Relaxed structures from a DFT study of a regular Si-O bond near the interface of SiO2 on Si0.5Ge0.5(001) strained to Si

They can include metastable forms and reference structures, such as a clean host or a free molecule. Learned potentials proposed many of the starting structures, and made any amorphous part.

A reaction's end (Ge44H8O69Si89), relaxed in r2SCAN:
210
Lattice="10.8886 0 0 0 10.8886 0 0.5626 0.159 30.5215" pbc="T T T"
O 2.864 8.152 0.132
O 8.376 2.662 0.249
Si 4.398 4.141 0.621
Si 1.692 7.078 0.583
Si 3.936 9.313 0.621
Si 1.313 1.236 0.701
Si 9.135 9.096 0.74
Si 7.281 1.535 0.758
Si 9.442 3.779 0.838
Si 7.498 7.342 0.754
Si 2.8 5.388 1.862
Ge 5.619 8.222 1.939
Ge 5.717 2.792 2.042
Si 8.307 5.49 1.994
Ge 0.136 8.224 1.957
Si 2.808 10.871 1.994
Si 8.277 10.813 2.112
Ge 0.104 2.63 2.171
Ge 4.203 6.757 3.302
Ge 4.214 1.381 3.353
Si 1.532 4.078 3.391
Ge 9.71 6.785 3.424
Si 1.487 9.546 3.423
Si 7.016 4.152 3.469
Si 6.877 9.547 3.48
Ge 9.618 1.259 3.553
Si 2.872 8.168 4.737
Si 2.885 2.758 4.784
Ge 0.169 5.39 4.847
Ge 5.552 5.427 4.828
Si 8.303 8.185 4.79
Si 8.318 2.757 4.85
Ge 0.142 10.802 4.923
Ge 5.527 10.892 4.865
Ge 1.546 1.375 6.219
Ge 6.959 1.387 6.243
Si 4.191 4.077 6.234
Ge 1.565 6.811 6.211
Ge 6.97 6.817 6.218
Si 4.151 9.503 6.213
Si 9.661 4.06 6.253
Si 9.608 9.479 6.268
Si 2.865 5.415 7.639
Si 8.296 5.401 7.615
Ge 0.145 8.164 7.638
Ge 5.572 8.206 7.628
Si 2.835 10.846 7.623
Si 8.285 10.858 7.64
Ge 0.156 2.735 7.661
Ge 5.581 2.766 7.654
Ge 4.176 1.35 9.011
Ge 9.643 6.761 9.027
Si 1.506 9.523 9.044
Si 6.944 9.541 9.049
Ge 9.631 1.341 9.062
Si 1.543 4.074 9.051
Si 6.98 4.089 9.057
Ge 4.201 6.801 9.056
Si 2.883 2.737 10.443
Ge 11.028 5.377 10.447
Si 2.85 8.201 10.447
Si 8.292 8.161 10.392
Ge 5.547 10.885 10.444
Si 8.302 2.747 10.468
Ge 5.599 5.411 10.471
Ge 11.02 10.837 10.476
Ge 1.534 6.772 11.84
Si 9.588 9.474 11.813
Ge 1.557 1.352 11.854
Ge 6.908 1.397 11.871
Si 4.217 4.063 11.865
Si 9.659 4.062 11.878
Ge 7.002 6.807 11.871
Si 4.167 9.562 11.852
Ge 10.948 8.106 13.203
Ge 5.578 8.236 13.202
Si 8.212 10.798 13.17
Ge 11.067 2.731 13.26
Si 2.905 5.406 13.251
Si 8.338 5.405 13.288
Si 2.863 10.878 13.318
Ge 5.559 2.789 13.373
Ge 9.595 1.254 14.488
Si 1.451 9.431 14.542
Ge 4.259 6.839 14.627
Si 1.59 4.075 14.657
Si 7.016 4.141 14.749
Si 6.91 9.529 14.671
Ge 4.172 1.385 14.819
Ge 9.641 6.766 14.762
Si 10.931 10.727 15.829
Si 8.368 2.646 15.973
Si 2.779 8.149 15.964
Ge 11.128 5.379 16.106
Ge 5.813 5.708 16.126
Si 8.261 8.221 16.078
Si 3.027 2.986 16.213
Ge 5.612 10.873 16.179
O 1.083 0.881 16.549
Si 10.081 3.592 17.247
Si 3.954 9.588 17.339
Si 9.455 9.743 17.334
Si 7.317 1.14 17.429
Si 4.242 4.582 17.362
Si 1.833 6.563 17.422
Si 0.81 1.987 17.703
O 2.303 2.639 17.702
Ge 6.938 7.182 17.784
O 3.079 5.617 17.916
O 8.417 10.898 17.915
H 3.043 10.543 18.032
O 5.021 3.939 18.642
H 9.671 3.977 18.609
O 10.086 8.953 18.625
O 6.818 1.977 18.741
O 1.146 7.17 18.77
Si 5.313 8.565 18.882
O 11.235 1.179 19.028
Si 6.338 3.382 19.389
O 7.562 4.455 19.385
Si 10.655 7.67 19.444
O 9.603 6.422 19.453
Si 8.027 6.006 19.645
O 5.833 9.91 19.697
O 4.778 7.531 20.048
H 7.997 8.898 20.048
Si 10.965 1.239 20.617
H 8.128 8.572 20.701
O 5.89 3.107 20.905
O 10.996 8.173 20.946
O 9.377 1.19 20.99
O 0.723 2.617 21.128
O 7.781 6.243 21.249
Si 5.649 10.424 21.226
O 0.748 10.788 21.253
O 4.664 0.804 21.354
O 3.301 3.006 21.53
Si 4.601 7.67 21.658
Si 4.749 2.365 21.773
O 7.086 10.883 21.781
O 1.615 4.99 21.885
Si 10.971 9.468 21.921
Si 1.809 3.37 22.048
O 3.071 7.288 22.018
Si 8.616 0.306 22.128
O 4.992 9.195 22.066
O 9.424 9.8 22.281
O 5.557 6.658 22.469
Si 7.05 6.087 22.689
Si 2.352 6.083 22.823
O 7.026 4.543 23.191
O 5.235 2.548 23.31
O 0.866 9.152 23.288
O 8.663 1.094 23.528
O 1.516 2.846 23.546
O 3.491 5.248 23.614
O 1.358 6.678 23.942
O 7.748 6.972 23.855
Si 6.218 3.518 24.16
H 1.962 3.25 24.298
Si 0.702 8.058 24.464
O 10.048 7.767 24.757
Si 8.082 1.24 25.02
O 7.184 2.586 25.058
O 5.347 4.406 25.195
Si 3.917 5.139 25.159
Si 8.613 7.226 25.199
O 7.211 10.803 25.41
O 2.749 4.214 25.81
O 4.018 6.598 25.832
O 1.393 8.599 25.803
O 9.343 1.436 26.014
O 8.754 5.82 26.01
O 7.973 8.366 26.166
O 5.454 8.833 26.196
Si 6.899 9.556 26.41
H 2.822 10.614 26.359
O 0.784 2.672 26.66
Si 4.556 7.677 26.916
Si 2.16 9.445 26.947
Si 10.176 2.232 27.141
Si 2.056 3.558 27.114
O 9.385 3.614 27.481
Si 8.997 5.194 27.485
O 3.282 8.432 27.576
O 3.154 2.616 27.828
O 5.319 4.159 27.918
O 6.934 10.174 27.914
O 5.43 6.842 28.006
O 1.647 4.763 28.098
O 1.101 9.956 28.062
O 5.41 1.456 28.248
O 10.213 6.037 28.181
O 7.629 5.365 28.325
O 10.359 1.187 28.373
Si 4.6 2.827 28.516
Si 6.044 5.457 28.589
Si 6.179 0.231 28.991
Si 0.601 5.533 29.054
Si 11.023 10.764 29.076
O 9.91 9.744 29.682
O 1.421 6.727 29.774
H 7.758 7.272 29.846
O 5.114 10.211 29.812
O 7.266 0.91 29.969
O 4.443 3.131 30.101
O 10.915 4.476 30.122
H 2.445 2.287 30.215
O 5.767 5.389 30.194
O 0.948 0.328 30.393

A reaction's end (Ge44H8O69Si89), relaxed in r2SCAN:
210
Lattice="10.8886 0 0 0 10.8886 0 0.5626 0.159 30.5215" pbc="T T T"
O 2.864 8.153 0.134
O 8.379 2.663 0.251
Si 4.394 4.14 0.631
Si 1.692 7.079 0.586
Si 3.935 9.315 0.624
Si 1.316 1.235 0.706
Si 9.138 9.097 0.745
Si 7.282 1.537 0.76
Si 9.447 3.777 0.839
Si 7.5 7.343 0.757
Si 2.798 5.389 1.868
Ge 5.62 8.224 1.941
Ge 5.72 2.794 2.046
Si 8.312 5.491 1.993
Ge 0.139 8.226 1.962
Si 2.811 10.873 2.001
Si 8.279 10.816 2.114
Ge 0.106 2.628 2.175
Ge 4.205 6.76 3.304
Ge 4.217 1.384 3.357
Si 1.532 4.079 3.395
Ge 9.712 6.787 3.427
Si 1.49 9.549 3.428
Si 7.02 4.155 3.471
Si 6.878 9.549 3.482
Ge 9.619 1.26 3.557
Si 2.876 8.172 4.74
Si 2.889 2.762 4.788
Ge 5.556 5.431 4.83
Si 8.306 8.189 4.792
Si 8.322 2.761 4.853
Ge 0.171 5.393 4.85
Ge 0.146 10.805 4.928
Ge 5.532 10.895 4.868
Ge 1.549 1.38 6.223
Ge 6.963 1.392 6.246
Si 4.195 4.081 6.236
Ge 1.569 6.814 6.213
Ge 6.974 6.822 6.221
Si 4.156 9.507 6.216
Si 9.664 4.064 6.256
Si 9.612 9.482 6.271
Si 2.87 5.421 7.641
Si 8.301 5.406 7.618
Ge 0.15 8.167 7.64
Ge 5.578 8.212 7.631
Si 2.841 10.851 7.625
Si 8.29 10.864 7.642
Ge 0.161 2.741 7.664
Ge 5.586 2.771 7.656
Ge 4.182 1.356 9.014
Ge 9.65 6.764 9.03
Si 1.513 9.527 9.044
Ge 9.636 1.347 9.064
Si 1.549 4.081 9.054
Si 6.986 4.094 9.058
Ge 4.206 6.807 9.058
Si 6.95 9.548 9.052
Si 2.89 2.744 10.444
Si 2.857 8.208 10.45
Si 8.302 8.169 10.392
Ge 5.554 10.891 10.447
Si 8.307 2.755 10.47
Ge 5.606 5.418 10.47
Ge 11.035 5.383 10.454
Ge 11.029 10.844 10.473
Ge 1.542 6.78 11.845
Si 9.603 9.481 11.811
Ge 1.564 1.359 11.854
Ge 6.915 1.404 11.873
Si 4.224 4.071 11.865
Si 9.665 4.067 11.883
Ge 7.009 6.816 11.866
Si 4.171 9.572 11.855
Ge 10.963 8.12 13.21
Ge 5.588 8.245 13.198
Si 8.228 10.806 13.164
Ge 11.073 2.73 13.265
Si 2.913 5.412 13.253
Si 8.344 5.417 13.286
Si 2.868 10.891 13.322
Ge 5.564 2.797 13.373
Ge 9.607 1.249 14.499
Ge 4.271 6.848 14.623
Si 1.463 9.446 14.556
Si 1.596 4.077 14.656
Si 7.022 4.151 14.743
Si 6.928 9.537 14.658
Ge 4.177 1.395 14.824
Ge 9.647 6.779 14.759
Si 10.936 10.723 15.86
Si 8.379 2.661 15.962
Si 2.809 8.169 15.966
Ge 11.134 5.388 16.095
Ge 5.817 5.712 16.124
Si 8.269 8.233 16.077
Si 3.025 2.993 16.224
Ge 5.638 10.884 16.159
O 1.076 0.89 16.576
Si 10.081 3.611 17.247
Si 4.002 9.607 17.339
Si 7.321 1.167 17.416
Si 4.234 4.602 17.362
Si 1.833 6.586 17.399
Si 9.44 9.752 17.363
Si 0.803 2.003 17.723
O 2.298 2.653 17.714
Ge 6.949 7.186 17.778
O 3.071 5.638 17.914
O 8.417 10.93 17.913
H 3.096 10.605 17.965
O 5.016 3.974 18.646
H 9.645 4.003 18.599
O 6.81 2.008 18.719
O 1.12 7.21 18.725
O 10.001 8.959 18.689
Si 5.347 8.564 18.898
O 11.221 1.202 19.051
Si 6.325 3.4 19.39
O 7.548 4.475 19.43
Si 10.641 7.672 19.448
O 9.605 6.412 19.469
Si 8.021 6.027 19.657
O 5.933 9.864 19.739
O 4.8 7.521 20.053
H 2.627 9.076 20.107
H 2.696 9.783 20.321
Si 10.912 1.262 20.634
O 5.854 3.091 20.89
O 11.038 8.154 20.94
O 9.319 1.208 20.986
O 0.663 2.637 21.158
O 7.762 6.328 21.247
Si 5.64 10.417 21.24
O 4.626 0.784 21.308
O 0.675 10.813 21.289
O 3.258 2.98 21.514
Si 4.711 2.344 21.747
Si 4.597 7.667 21.661
O 1.6 4.989 21.897
Si 10.914 9.454 21.896
O 7.03 10.941 21.85
O 3.068 7.273 22.009
Si 8.589 0.278 22.111
Si 1.78 3.368 22.059
O 4.978 9.192 22.078
O 9.329 9.725 22.125
O 5.542 6.661 22.491
Si 7.042 6.102 22.687
Si 2.346 6.082 22.828
O 7.014 4.54 23.139
O 5.208 2.534 23.28
O 0.762 9.171 23.296
O 8.756 0.978 23.551
O 1.509 2.845 23.561
O 3.48 5.239 23.62
O 1.357 6.704 23.937
O 7.739 6.954 23.875
Si 6.218 3.499 24.107
H 1.974 3.241 24.305
Si 0.676 8.067 24.468
O 10.04 7.734 24.801
Si 8.106 1.207 25.004
O 7.213 2.556 24.96
O 5.362 4.376 25.167
Si 3.933 5.117 25.155
Si 8.596 7.206 25.224
O 7.21 10.793 25.417
O 2.768 4.194 25.816
O 4.044 6.574 25.832
O 1.391 8.63 25.785
O 9.335 1.435 26.03
O 8.727 5.799 26.032
O 7.959 8.353 26.184
O 5.444 8.832 26.201
Si 6.891 9.55 26.418
H 2.843 10.613 26.384
O 0.78 2.675 26.665
Si 4.557 7.665 26.915
Si 2.163 9.442 26.947
Si 2.056 3.556 27.118
Si 10.176 2.228 27.151
O 9.382 3.605 27.502
Si 8.988 5.182 27.507
O 3.27 8.406 27.566
O 3.144 2.614 27.848
O 5.305 4.165 27.921
O 6.926 10.172 27.921
O 5.436 6.845 28.013
O 1.646 4.773 28.088
O 1.105 9.947 28.066
O 5.41 1.461 28.249
O 10.205 6.033 28.194
O 10.368 1.182 28.38
O 7.624 5.349 28.354
Si 4.595 2.828 28.523
Si 6.037 5.457 28.6
Si 6.176 0.234 28.995
Si 0.602 5.532 29.056
Si 11.03 10.758 29.081
O 9.915 9.742 29.688
O 1.42 6.726 29.778
H 7.759 7.275 29.848
O 5.107 10.219 29.816
O 7.263 0.912 29.972
O 4.446 3.127 30.11
O 10.926 4.468 30.123
H 2.444 2.29 30.222
O 5.753 5.394 30.203
O 0.958 0.322 30.397

A reaction's end (Ge44H8O69Si89), relaxed in r2SCAN:
210
Lattice="10.8886 0 0 0 10.8886 0 0.5626 0.159 30.5215" pbc="T T T"
O 2.871 8.163 0.126
O 8.383 2.672 0.248
Si 4.413 4.15 0.635
Si 1.7 7.09 0.588
Si 3.944 9.324 0.617
Si 1.327 1.247 0.701
Si 9.154 9.109 0.745
Si 7.29 1.545 0.763
Si 9.454 3.782 0.842
Si 7.512 7.356 0.756
Si 2.807 5.396 1.866
Ge 5.628 8.233 1.937
Si 8.322 5.502 1.992
Ge 0.151 8.238 1.966
Si 2.82 10.883 1.995
Ge 5.733 2.805 2.054
Si 8.287 10.825 2.117
Ge 0.105 2.625 2.178
Ge 4.211 6.77 3.304
Ge 4.223 1.394 3.356
Si 1.537 4.083 3.39
Ge 9.72 6.798 3.428
Si 1.5 9.563 3.429
Si 7.032 4.17 3.472
Si 6.884 9.558 3.482
Ge 9.621 1.267 3.568
Si 2.883 8.183 4.742
Si 2.894 2.771 4.787
Ge 0.178 5.401 4.848
Ge 5.566 5.442 4.83
Si 8.313 8.199 4.795
Si 8.326 2.775 4.858
Ge 0.155 10.814 4.932
Ge 5.536 10.905 4.868
Ge 1.555 1.392 6.227
Ge 6.962 1.408 6.245
Si 4.203 4.091 6.234
Ge 1.573 6.824 6.212
Ge 6.98 6.834 6.225
Si 4.16 9.52 6.219
Si 9.67 4.077 6.26
Si 9.619 9.491 6.275
Si 2.879 5.432 7.634
Si 8.307 5.419 7.623
Ge 0.155 8.174 7.648
Ge 5.582 8.225 7.634
Si 2.845 10.863 7.631
Si 8.293 10.881 7.635
Ge 0.165 2.754 7.666
Ge 5.587 2.782 7.665
Ge 4.181 1.368 9.027
Si 1.558 4.095 9.046
Ge 9.653 6.774 9.044
Si 6.955 9.569 9.044
Ge 9.633 1.361 9.061
Si 6.989 4.11 9.064
Ge 4.206 6.819 9.056
Si 1.516 9.538 9.051
Si 8.301 8.198 10.39
Si 2.88 2.758 10.451
Si 8.313 2.77 10.474
Ge 5.606 5.437 10.472
Ge 11.056 5.393 10.455
Si 2.863 8.218 10.456
Ge 5.559 10.899 10.453
Ge 11.017 10.852 10.47
Si 9.601 9.493 11.827
Ge 1.542 1.364 11.851
Ge 6.92 1.416 11.875
Si 4.213 4.096 11.862
Si 9.689 4.075 11.88
Ge 1.543 6.802 11.86
Ge 6.998 6.859 11.859
Si 4.184 9.573 11.865
Si 8.383 5.483 13.226
Ge 10.961 8.136 13.233
Ge 5.586 8.258 13.25
Si 8.222 10.818 13.182
Ge 11.06 2.717 13.294
Si 2.918 5.441 13.268
Si 2.841 10.876 13.298
Ge 5.549 2.809 13.352
Ge 9.583 1.234 14.555
Si 1.594 4.093 14.647
Si 7.045 4.217 14.617
Si 1.456 9.457 14.594
Ge 4.248 6.877 14.688
Si 6.935 9.567 14.71
Ge 4.129 1.389 14.765
Ge 9.627 6.817 14.787
Si 8.333 2.76 15.881
Si 10.925 10.713 15.925
Ge 11.13 5.406 16.086
Ge 5.903 5.715 16.066
Si 2.753 8.173 16.064
Ge 5.551 10.906 16.134
Si 3.029 2.981 16.184
Si 8.286 8.294 16.161
O 1.073 0.901 16.602
Si 10.043 3.632 17.204
Si 7.111 1.39 17.293
Si 4.351 4.542 17.256
Si 3.99 9.608 17.401
Si 1.868 6.472 17.468
Si 9.797 9.419 17.522
Si 0.789 2.055 17.702
O 2.282 2.712 17.678
O 3.223 5.62 17.676
O 8.294 0.368 17.841
Ge 6.984 7.151 17.803
O 10.731 8.111 17.988
H 3.109 10.56 18.139
H 9.576 3.995 18.552
O 6.636 2.093 18.685
O 4.987 4.1 18.683
H 8.455 0.467 18.789
Si 5.368 8.526 18.907
H 9.495 9.804 18.924
O 1.38 6.526 19.044
O 11.227 1.307 19.066
Si 6.248 3.465 19.435
Si 10.882 7.277 19.375
O 7.529 4.456 19.52
O 9.652 6.235 19.568
Si 8.047 5.994 19.705
O 5.98 9.811 19.766
O 4.751 7.51 20.052
Si 10.897 1.241 20.636
O 11.058 8.182 20.698
O 9.28 1.1 20.916
O 5.762 3.124 20.918
O 0.681 10.769 21.212
O 4.649 0.764 21.294
O 0.566 2.588 21.295
O 7.753 6.368 21.272
Si 5.632 10.376 21.252
O 3.18 2.882 21.57
Si 4.551 7.642 21.657
Si 4.666 2.312 21.771
Si 10.927 9.383 21.762
O 7.025 10.859 21.9
O 1.565 4.931 21.971
O 3.032 7.221 22.013
O 9.344 9.634 22.045
Si 8.597 0.181 22.096
Si 1.727 3.311 22.148
O 4.901 9.177 22.069
O 5.518 6.664 22.496
Si 7.019 6.11 22.697
Si 2.346 6.029 22.864
O 6.993 4.538 23.118
O 0.778 9.041 23.145
O 5.192 2.503 23.294
O 8.825 0.883 23.527
O 3.506 5.194 23.625
O 1.49 2.809 23.661
O 7.707 6.951 23.9
O 1.384 6.657 23.997
Si 6.228 3.473 24.085
H 1.978 3.215 24.386
Si 0.679 8.05 24.413
O 10.037 7.742 24.752
O 7.267 2.526 24.876
Si 8.155 1.178 24.967
O 5.391 4.331 25.177
Si 3.97 5.09 25.162
Si 8.606 7.209 25.219
O 7.246 10.784 25.409
O 1.382 8.718 25.688
O 2.798 4.192 25.841
O 4.101 6.56 25.805
O 9.374 1.443 25.993
O 8.761 5.803 26.023
O 7.984 8.351 26.195
O 5.464 8.838 26.203
Si 6.915 9.551 26.42
H 2.864 10.64 26.382
O 0.794 2.692 26.68
Si 4.565 7.666 26.895
Si 2.159 9.462 26.896
Si 10.186 2.234 27.139
Si 2.072 3.564 27.141
O 9.377 3.602 27.491
Si 8.995 5.184 27.501
O 3.245 8.392 27.496
O 3.15 2.614 27.874
O 5.301 4.178 27.923
O 6.945 10.184 27.918
O 5.424 6.858 28.019
O 1.092 9.942 28.02
O 1.663 4.789 28.101
O 5.428 1.471 28.243
O 10.21 6.027 28.199
O 7.622 5.365 28.33
O 10.363 1.179 28.363
Si 4.609 2.834 28.53
Si 6.038 5.471 28.597
Si 6.188 0.242 28.992
Si 0.609 5.538 29.065
Si 11.046 10.762 29.057
O 9.939 9.753 29.69
O 1.416 6.739 29.785
H 7.774 7.287 29.846
O 5.114 10.224 29.804
O 7.269 0.917 29.978
O 4.478 3.127 30.119
O 10.939 4.468 30.128
O 5.769 5.403 30.202
O 1.009 0.337 30.345
H 2.461 2.339 30.255

A reaction's end (Ge44H8O69Si89), relaxed in HSE06:
210
Lattice="10.8886 0 0 0 10.8886 0 0.5626 0.159 30.5215" pbc="T T T"
O 2.872 8.145 0.15
O 8.374 2.662 0.27
Si 4.405 4.15 0.626
Si 1.701 7.072 0.597
Si 3.941 9.306 0.638
Si 1.321 1.218 0.708
Si 9.146 9.098 0.75
Si 7.282 1.533 0.769
Si 7.511 7.339 0.776
Si 9.442 3.775 0.854
Si 2.813 5.392 1.875
Ge 5.714 2.788 2.048
Si 8.311 5.485 2.013
Ge 0.141 8.218 1.967
Ge 5.628 8.217 1.951
Si 2.803 10.854 2.01
Si 8.28 10.81 2.119
Ge 0.114 2.622 2.174
Ge 4.209 6.757 3.315
Ge 4.211 1.376 3.357
Si 1.542 4.074 3.393
Ge 9.714 6.783 3.435
Si 1.49 9.535 3.439
Si 7.015 4.148 3.477
Si 6.883 9.544 3.487
Ge 9.623 1.256 3.558
Si 2.877 8.164 4.748
Si 2.888 2.756 4.789
Ge 0.176 5.384 4.85
Ge 5.554 5.423 4.836
Si 8.306 8.184 4.795
Si 8.32 2.755 4.852
Ge 0.143 10.797 4.93
Ge 5.529 10.889 4.868
Ge 1.548 1.373 6.222
Ge 6.963 1.384 6.245
Si 4.191 4.073 6.238
Ge 1.57 6.804 6.217
Ge 6.975 6.815 6.222
Si 4.153 9.502 6.217
Si 9.662 4.057 6.253
Si 9.608 9.476 6.273
Si 2.869 5.41 7.643
Si 8.301 5.396 7.614
Ge 0.147 8.16 7.637
Ge 5.574 8.204 7.629
Si 2.838 10.842 7.623
Si 8.287 10.855 7.642
Ge 0.157 2.733 7.661
Ge 5.584 2.764 7.653
Ge 4.178 1.348 9.01
Ge 9.645 6.758 9.026
Si 1.508 9.52 9.041
Si 6.946 9.539 9.048
Ge 9.63 1.34 9.062
Si 1.545 4.071 9.05
Si 6.985 4.086 9.054
Ge 4.202 6.8 9.057
Si 2.884 2.735 10.439
Ge 11.03 5.376 10.445
Si 2.849 8.202 10.445
Si 8.293 8.16 10.387
Ge 5.55 10.883 10.441
Si 8.301 2.746 10.466
Ge 5.603 5.409 10.466
Ge 11.021 10.833 10.47
Ge 1.559 1.348 11.848
Ge 1.536 6.772 11.839
Si 9.588 9.472 11.805
Si 4.163 9.564 11.846
Ge 6.908 1.396 11.87
Si 4.217 4.062 11.856
Si 9.657 4.063 11.871
Ge 7.002 6.806 11.866
Ge 11.067 2.73 13.247
Si 2.908 5.403 13.241
Ge 10.947 8.108 13.198
Ge 5.574 8.236 13.191
Si 8.214 10.792 13.162
Si 8.338 5.404 13.278
Si 2.863 10.876 13.312
Ge 5.554 2.788 13.367
Ge 9.598 1.252 14.476
Si 1.452 9.434 14.539
Si 1.59 4.072 14.639
Ge 4.256 6.839 14.618
Si 7.013 4.143 14.736
Si 6.906 9.528 14.658
Ge 4.167 1.382 14.814
Ge 9.634 6.768 14.752
Si 10.928 10.725 15.823
Si 8.364 2.645 15.949
Si 2.78 8.148 15.956
Ge 11.128 5.377 16.079
Ge 5.813 5.71 16.115
Si 8.245 8.216 16.067
Si 3.014 2.985 16.201
Ge 5.611 10.869 16.167
O 1.069 0.865 16.571
Si 10.073 3.595 17.216
Si 4.234 4.58 17.344
Si 3.957 9.584 17.332
Si 9.441 9.739 17.312
Si 7.317 1.144 17.409
Si 1.829 6.558 17.402
Si 0.797 1.994 17.698
O 2.287 2.645 17.684
Ge 6.931 7.178 17.784
O 3.074 5.615 17.895
O 8.415 10.902 17.888
H 3.048 10.541 18.018
O 5.022 3.941 18.616
H 9.649 3.996 18.568
O 10.069 8.939 18.595
O 6.82 1.99 18.712
O 1.129 7.164 18.741
Si 5.307 8.566 18.885
O 11.218 1.224 19.039
Si 6.332 3.384 19.372
O 7.554 4.457 19.387
Si 10.647 7.669 19.422
O 9.598 6.421 19.452
Si 8.025 6.003 19.648
O 5.822 9.91 19.697
H 7.981 8.877 20.021
O 4.775 7.537 20.053
Si 10.953 1.261 20.626
H 8.11 8.552 20.675
O 5.869 3.098 20.878
O 11.003 8.19 20.912
O 9.369 1.207 21.004
O 0.708 2.63 21.153
Si 5.642 10.426 21.224
O 0.736 10.803 21.241
O 7.784 6.237 21.25
O 4.654 0.801 21.351
O 3.288 3.001 21.531
Si 4.605 7.676 21.661
Si 4.738 2.363 21.76
O 7.079 10.886 21.773
O 1.617 4.992 21.905
Si 10.964 9.475 21.892
O 3.081 7.284 22.022
Si 8.609 0.301 22.122
Si 1.806 3.373 22.064
O 4.987 9.201 22.066
O 9.414 9.793 22.24
O 5.574 6.679 22.472
Si 7.058 6.091 22.692
Si 2.355 6.091 22.833
O 7.011 4.55 23.192
O 5.233 2.548 23.289
O 0.849 9.159 23.263
O 8.664 1.055 23.537
O 1.525 2.846 23.56
O 3.489 5.261 23.63
O 1.357 6.701 23.938
O 7.772 6.962 23.857
Si 6.208 3.512 24.148
H 1.955 3.261 24.312
Si 0.702 8.082 24.452
O 10.055 7.789 24.77
Si 8.08 1.234 25.021
O 7.181 2.577 25.03
O 5.331 4.377 25.194
Si 3.915 5.133 25.169
Si 8.624 7.236 25.204
O 7.206 10.81 25.434
O 2.737 4.222 25.819
O 4.037 6.585 25.845
O 1.407 8.642 25.772
O 9.338 1.452 26.009
O 8.777 5.837 26.021
O 7.97 8.374 26.161
O 5.455 8.827 26.214
Si 6.896 9.558 26.423
H 2.841 10.633 26.386
O 0.786 2.669 26.672
Si 4.556 7.671 26.926
Si 2.164 9.456 26.942
Si 10.175 2.234 27.14
Si 2.054 3.558 27.123
O 9.392 3.62 27.48
Si 9.007 5.2 27.491
O 3.273 8.425 27.564
O 3.163 2.627 27.83
O 5.338 4.155 27.929
O 6.921 10.174 27.927
O 5.423 6.838 28.022
O 1.64 4.752 28.114
O 1.093 9.95 28.052
O 10.22 6.034 28.198
O 5.404 1.458 28.277
O 7.634 5.377 28.319
O 10.352 1.176 28.361
Si 4.604 2.835 28.526
Si 6.053 5.458 28.596
Si 6.177 0.231 29.009
Si 0.604 5.527 29.071
Si 11.023 10.761 29.069
O 9.921 9.743 29.695
O 1.434 6.709 29.793
O 5.119 10.215 29.838
H 7.779 7.258 29.869
O 7.266 0.909 29.981
O 4.43 3.156 30.104
O 10.909 4.482 30.141
H 2.493 2.263 30.242
O 5.785 5.387 30.2
O 0.956 0.336 30.374
